Relaxed crystal structures

ZrTcZn4 (F-43m), relaxed in r2SCAN:
{"group": "F-43m", "cell": {"a": 7.044}, "sites": [["Zr", "4a", 0, 0, 0], ["Tc", "4c", 0.25, 0.25, 0.25], ["Zn", "16e", 0.624, 0.624, 0.624]]}

ZrTiMn4 (R3m), relaxed in r2SCAN:
{"group": "R3m", "cell": {"a": 5.193, "c": 11.901}, "sites": [["Zr", "3a", 0, 0, 0], ["Ti", "3a", 0, 0, 0.2519], ["Mn", "3a", 0, 0, 0.6254], ["Mn", "9b", 0.1662, 0.8338, 0.4588]]}

ZrTiMn4 (F-43m), no spin, relaxed in r2SCAN:
{"group": "F-43m", "cell": {"a": 6.821}, "sites": [["Zr", "4a", 0, 0, 0], ["Ti", "4c", 0.25, 0.25, 0.25], ["Mn", "16e", 0.6245, 0.6245, 0.6245]]}

ZrTiFe4 (F-43m), relaxed in r2SCAN:
{"group": "F-43m", "cell": {"a": 6.97}, "sites": [["Zr", "4a", 0, 0, 0], ["Ti", "4c", 0.25, 0.25, 0.25], ["Fe", "16e", 0.6247, 0.6247, 0.6247]]}

ZrNbFe4 (F-43m), relaxed in PBEsol:
{"group": "F-43m", "cell": {"a": 6.815}, "sites": [["Zr", "4a", 0, 0, 0], ["Nb", "4c", 0.25, 0.25, 0.25], ["Fe", "16e", 0.6248, 0.6248, 0.6248]]}

ZrVFe4 (F-43m), relaxed in r2SCAN:
{"group": "F-43m", "cell": {"a": 6.927}, "sites": [["Zr", "4a", 0, 0, 0], ["V", "4c", 0.25, 0.25, 0.25], ["Fe", "16e", 0.6243, 0.6243, 0.6243]]}

ZrTaMn4 (R3m), relaxed in r2SCAN:
{"group": "R3m", "cell": {"a": 5.161, "c": 12.023}, "sites": [["Zr", "3a", 0, 0, 0], ["Ta", "3a", 0, 0, 0.2536], ["Mn", "3a", 0, 0, 0.6268], ["Mn", "9b", 0.1662, 0.8338, 0.4605]]}

YZrCo4 (F-43m), relaxed in PBEsol:
{"group": "F-43m", "cell": {"a": 6.896}, "sites": [["Zr", "4a", 0, 0, 0], ["Y", "4c", 0.25, 0.25, 0.25], ["Co", "16e", 0.6253, 0.6253, 0.6253]]}

MgZrCo4 (F-43m), relaxed in PBEsol:
{"group": "F-43m", "cell": {"a": 6.751}, "sites": [["Zr", "4a", 0, 0, 0], ["Mg", "4c", 0.25, 0.25, 0.25], ["Co", "16e", 0.6246, 0.6246, 0.6246]]}

ZrCo4Cd (F-43m), relaxed in r2SCAN:
{"group": "F-43m", "cell": {"a": 6.912}, "sites": [["Zr", "4a", 0, 0, 0], ["Cd", "4c", 0.25, 0.25, 0.25], ["Co", "16e", 0.6259, 0.6259, 0.6259]]}

ZrCo5 (F-43m), relaxed in PBEsol:
{"group": "F-43m", "cell": {"a": 6.625}, "sites": [["Zr", "4a", 0, 0, 0], ["Co", "4c", 0.25, 0.25, 0.25], ["Co", "16e", 0.624, 0.624, 0.624]]}

LiZrCo4 (F-43m), relaxed in r2SCAN:
{"group": "F-43m", "cell": {"a": 6.784}, "sites": [["Zr", "4a", 0, 0, 0], ["Li", "4c", 0.25, 0.25, 0.25], ["Co", "16e", 0.6251, 0.6251, 0.6251]]}

HfZrCr4 (F-43m), relaxed in PBEsol:
{"group": "F-43m", "cell": {"a": 7.029}, "sites": [["Zr", "4a", 0, 0, 0], ["Hf", "4c", 0.25, 0.25, 0.25], ["Cr", "16e", 0.6249, 0.6249, 0.6249]]}

ZrCo4In (F-43m), relaxed in r2SCAN:
{"group": "F-43m", "cell": {"a": 6.949}, "sites": [["Zr", "4a", 0, 0, 0], ["In", "4c", 0.25, 0.25, 0.25], ["Co", "16e", 0.6262, 0.6262, 0.6262]]}
